Relaxed point defects in PrCa3Pd4 (P4/mmm)

Each is one defect in a periodic cell, named by the atoms that it adds and removes. Nearby atoms may have rearranged, and its site needn't be the most stable one. Unless it was free, the lattice is the bulk crystal's, which may come from another functional.

One interstitial H atom (Ca6HPd8Pr2), relaxed in r2SCAN with the lattice free:
17
Lattice="-3.553 -3.553 0 -3.553 0 14.1663 0 0 -28.3327" pbc="T T T"
Pr -3.55 -0.036 -14.159
Pd -5.327 -1.813 -12.331
Ca -3.55 -0.036 -10.56
Pd -5.327 -1.813 -8.902
H -5.327 -1.813 -7.076
Ca -3.55 -0.036 -7.076
Pd -5.327 -1.813 -5.249
Ca -3.55 -0.036 -3.591
Pd -5.327 -1.813 -1.82
Pr -3.55 -0.036 0.008
Pd -5.327 -1.813 1.782
Ca -3.55 -0.036 3.606
Pd -5.327 -1.813 5.335
Ca -3.55 -0.036 7.091
Pd -5.327 -1.813 8.847
Ca -3.55 -0.036 10.575
Pd -5.327 -1.813 12.4
